Relaxed structures: Fm-3m MgSe(100) on I-4 Cu2ZnSnS4(100)

4 cells of MgSe(100) on 1 of Cu2ZnSnS4(100), with [001] along [010]; the film is strained by −1.0% and −1.2% in the plane and +0.9% along its normal. The learned potential PET-MAD placed the film on the substrate, for up to three pairs of terminations. DFT then relaxed up to 6 Å on each side of the interface, with the rest of the substrate held and the rest of the film rigid, and the same atoms of each slab alone.

The interface (18 Cu, 28 Mg, 36 S, 28 Se, 9 Sn and 9 Zn atoms), relaxed in r2SCAN+rVV10:
128
Lattice="5.3958 0 0 0 10.7689 0 0 0 57.6" pbc="T T F"
S 3.938 6.584 7.148
S 1.429 9.623 7.083
Sn 2.661 8.156 8.396
Zn 5.148 5.97 8.847
Cu 0.255 10.191 8.789
Cu 2.686 2.675 9.615
S 1.24 1.166 9.941
S 4.138 4.163 9.993
S 1.423 6.748 10.091
S 4.058 9.38 10.071
Cu 2.729 5.372 11.368
Cu 0.019 8.05 11.352
Zn 2.709 10.719 11.365
Sn 0.029 2.676 11.456
S 4.102 6.687 12.668
S 1.262 9.462 12.706
S 3.975 1.28 12.83
S 1.463 4.11 12.802
Cu 0 0 14.094
Cu 2.698 2.692 14.094
Zn 0 5.385 14.094
Sn 2.698 8.077 14.094
S 1.393 1.3 15.364
S 3.968 4.085 15.399
S 1.305 6.684 15.521
S 4.125 9.469 15.487
Zn 2.698 0 16.792
Sn 0 2.692 16.792
Cu 2.698 5.385 16.792
Cu 0 8.077 16.792
S 4.091 6.684 18.062
S 1.27 9.469 18.097
S 4.003 1.3 18.219
S 1.428 4.085 18.185
Cu 0 0 19.49
Cu 2.698 2.692 19.49
Zn 0 5.385 19.49
Sn 2.698 8.077 19.49
S 1.393 1.3 20.76
S 3.968 4.085 20.795
S 1.305 6.684 20.917
S 4.125 9.469 20.883
Zn 2.698 0 22.188
Sn 0 2.692 22.188
Cu 2.698 5.385 22.188
Cu 0 8.077 22.188
S 4.091 6.684 23.458
S 1.27 9.469 23.493
S 4.003 1.3 23.615
S 1.428 4.085 23.581
Cu 0 0 24.886
Cu 2.698 2.692 24.886
Zn 0 5.385 24.886
Sn 2.698 8.077 24.886
S 1.376 1.305 26.172
S 3.968 4.071 26.176
S 1.297 6.669 26.299
S 4.121 9.505 26.272
Zn 2.729 0.07 27.623
Sn 5.341 2.66 27.607
Cu 2.598 5.269 27.557
Cu 5.394 8.093 27.554
S 4.017 6.66 28.693
S 1.369 9.423 28.804
S 1.474 3.918 29.024
S 3.932 1.413 29.185
Zn 0.311 5.689 29.781
Cu 5.174 10.463 29.88
Sn 2.829 8.107 30.306
Cu 2.582 2.674 30.647
S 1.281 6.733 31.469
S 4.068 9.623 31.595
Se 2.034 3.111 32.917
Mg 4.573 3.302 33.87
Se 4.57 5.945 33.909
Mg 1.907 6.096 33.859
Mg 4.62 8.728 33.948
Mg 2.025 0.626 33.999
Se 4.725 0.718 34.049
Se 1.896 8.762 34.129
Se 4.63 3.352 36.635
Se 1.907 5.945 36.636
Mg 4.604 6.035 36.607
Mg 4.656 0.637 36.681
Se 1.957 0.729 36.728
Mg 1.913 8.726 36.719
Se 4.611 8.708 36.757
Mg 1.931 3.341 36.884
Mg 1.928 0.648 39.467
Se 4.626 0.648 39.467
Se 1.928 3.34 39.467
Mg 4.626 3.34 39.467
Mg 1.928 6.032 39.467
Se 4.626 6.032 39.467
Se 1.928 8.725 39.467
Mg 4.626 8.725 39.467
Se 1.928 0.648 42.216
Mg 4.626 0.648 42.216
Mg 1.928 3.34 42.216
Se 4.626 3.34 42.216
Se 1.928 6.032 42.216
Mg 4.626 6.032 42.216
Mg 1.928 8.725 42.216
Se 4.626 8.725 42.216
Mg 1.928 0.648 44.965
Se 4.626 0.648 44.965
Se 1.928 3.34 44.965
Mg 4.626 3.34 44.965
Mg 1.928 6.032 44.965
Se 4.626 6.032 44.965
Se 1.928 8.725 44.965
Mg 4.626 8.725 44.965
Se 1.928 0.646 47.671
Se 4.626 3.338 47.671
Se 1.928 6.03 47.671
Se 4.626 8.722 47.671
Mg 4.628 0.648 47.781
Mg 1.93 3.34 47.781
Mg 4.628 6.032 47.781
Mg 1.93 8.725 47.781
Mg 1.928 0.649 50.313
Mg 4.625 3.341 50.313
Mg 1.928 6.034 50.313
Mg 4.625 8.726 50.313
Se 4.625 0.647 50.534
Se 1.927 3.339 50.534
Se 4.625 6.031 50.534
Se 1.927 8.723 50.534

The strained slab of Fm-3m MgSe(100) alone (28 Mg and 28 Se atoms), relaxed in r2SCAN+rVV10:
56
Lattice="5.3958 0 0 0 10.7689 0 0 0 30.24" pbc="T T F"
Se 4.62 0.649 6.784
Se 1.922 3.342 6.784
Se 4.62 6.033 6.784
Se 1.921 8.726 6.784
Mg 1.922 0.65 7.026
Mg 4.62 3.342 7.026
Mg 1.922 6.034 7.026
Mg 4.619 8.726 7.026
Mg 4.619 0.65 9.556
Mg 1.922 3.342 9.556
Mg 4.62 6.034 9.556
Mg 1.922 8.726 9.555
Se 1.921 0.65 9.653
Se 4.619 3.342 9.653
Se 1.921 6.034 9.653
Se 4.619 8.727 9.653
Mg 1.922 0.65 12.371
Se 4.62 0.65 12.371
Se 1.922 3.343 12.371
Mg 4.62 3.343 12.371
Mg 1.922 6.035 12.371
Se 4.62 6.035 12.371
Se 1.922 8.727 12.371
Mg 4.62 8.727 12.371
Se 1.922 0.65 15.12
Mg 4.62 0.65 15.12
Mg 1.922 3.343 15.12
Se 4.62 3.343 15.12
Se 1.922 6.035 15.12
Mg 4.62 6.035 15.12
Mg 1.922 8.727 15.12
Se 4.62 8.727 15.12
Mg 1.922 0.65 17.869
Se 4.62 0.65 17.869
Se 1.922 3.343 17.869
Mg 4.62 3.343 17.869
Mg 1.922 6.035 17.869
Se 4.62 6.035 17.869
Se 1.922 8.727 17.869
Mg 4.62 8.727 17.869
Se 1.922 0.648 20.575
Se 4.62 3.34 20.575
Se 1.922 6.033 20.575
Se 4.62 8.725 20.575
Mg 4.622 0.65 20.685
Mg 1.924 3.343 20.685
Mg 4.622 6.035 20.685
Mg 1.924 8.727 20.685
Mg 1.921 0.651 23.217
Mg 4.619 3.344 23.217
Mg 1.921 6.036 23.217
Mg 4.619 8.728 23.217
Se 4.619 0.649 23.438
Se 1.921 3.342 23.438
Se 4.619 6.034 23.438
Se 1.921 8.726 23.438

The interface (18 Cu, 28 Mg, 36 S, 28 Se, 9 Sn and 9 Zn atoms), relaxed in r2SCAN+rVV10:
128
Lattice="5.3958 0 0 0 10.7689 0 0 0 57.6" pbc="T T F"
S 1.843 4.797 7.168
S 3.369 6.274 7.271
Sn 2.123 8.341 8.382
Zn 5.387 5.524 8.557
Cu 2.264 3.329 8.757
Cu 0.347 10.395 9.147
S 1.499 1.409 9.69
S 4.068 4.079 9.843
S 4.008 9.297 9.855
S 1.252 6.74 10.066
Sn 0.036 2.68 11.245
Cu 2.706 5.37 11.161
Zn 2.773 10.751 11.153
Cu 5.345 8.118 11.308
S 4.066 6.667 12.512
S 1.294 9.521 12.523
S 4.011 1.289 12.638
S 1.458 4.083 12.621
Cu 0 0 13.918
Cu 2.698 2.692 13.918
Zn 0 5.385 13.918
Sn 2.698 8.077 13.918
S 1.393 1.3 15.188
S 3.968 4.085 15.223
S 1.305 6.684 15.345
S 4.125 9.469 15.311
Zn 2.698 0 16.616
Sn 0 2.692 16.616
Cu 2.698 5.385 16.616
Cu 0 8.077 16.616
S 4.091 6.684 17.886
S 1.27 9.469 17.921
S 4.003 1.3 18.043
S 1.428 4.085 18.009
Cu 0 0 19.314
Cu 2.698 2.692 19.314
Zn 0 5.385 19.314
Sn 2.698 8.077 19.314
S 1.393 1.3 20.584
S 3.968 4.085 20.619
S 1.305 6.684 20.741
S 4.125 9.469 20.706
Zn 2.698 0 22.012
Sn 0 2.692 22.012
Cu 2.698 5.385 22.012
Cu 0 8.077 22.012
S 4.091 6.684 23.282
S 1.27 9.469 23.317
S 4.003 1.3 23.439
S 1.428 4.085 23.404
Cu 0 0 24.709
Cu 2.698 2.692 24.709
Zn 0 5.385 24.709
Sn 2.698 8.077 24.709
S 1.373 1.312 25.965
S 3.974 4.071 26.02
S 1.311 6.686 26.127
S 4.114 9.492 26.096
Sn 0.009 2.688 27.443
Cu 2.7 5.42 27.432
Cu 0.01 8.105 27.402
Zn 2.599 10.745 27.413
S 4.11 6.727 28.609
S 1.338 9.383 28.737
S 1.454 4.097 28.795
S 3.931 1.288 28.866
Cu 4.923 10.237 29.646
Cu 3.131 3.127 29.886
Zn 0.089 5.611 30.119
Sn 3.152 8.398 30.29
S 1.647 6.756 31.313
S 4.115 4.285 31.353
Se 1.535 9.682 33.734
Se 4.221 1.509 33.769
Mg 1.53 6.933 33.819
Se 1.489 4.192 33.883
Mg 4.189 4.258 33.854
Se 4.234 6.994 33.871
Mg 1.521 1.554 34.021
Mg 4.237 9.634 34.006
Mg 4.223 1.569 36.517
Mg 4.234 6.938 36.548
Mg 1.534 9.621 36.505
Se 4.208 4.243 36.612
Mg 1.51 4.261 36.564
Se 1.535 6.954 36.605
Se 4.231 9.649 36.65
Se 1.525 1.542 36.657
Mg 1.526 1.562 39.351
Se 4.224 1.562 39.351
Se 1.526 4.254 39.351
Mg 4.224 4.254 39.351
Mg 1.526 6.946 39.351
Se 4.224 6.946 39.351
Se 1.526 9.639 39.351
Mg 4.224 9.639 39.351
Se 1.526 1.562 42.1
Mg 4.224 1.562 42.1
Mg 1.526 4.254 42.1
Se 4.224 4.254 42.1
Se 1.526 6.946 42.1
Mg 4.224 6.946 42.1
Mg 1.526 9.639 42.1
Se 4.224 9.639 42.1
Mg 1.526 1.562 44.848
Se 4.224 1.562 44.848
Se 1.526 4.254 44.848
Mg 4.224 4.254 44.848
Mg 1.526 6.946 44.848
Se 4.224 6.946 44.848
Se 1.526 9.639 44.848
Mg 4.224 9.639 44.848
Se 1.526 1.559 47.555
Se 4.224 4.252 47.555
Se 1.526 6.944 47.555
Se 4.224 9.636 47.555
Mg 4.226 1.562 47.665
Mg 1.528 4.254 47.665
Mg 4.226 6.946 47.665
Mg 1.528 9.639 47.665
Mg 1.525 1.563 50.197
Mg 4.223 4.255 50.197
Mg 1.525 6.947 50.197
Mg 4.223 9.639 50.197
Se 4.223 1.561 50.418
Se 1.525 4.253 50.418
Se 4.223 6.945 50.418
Se 1.525 9.637 50.418
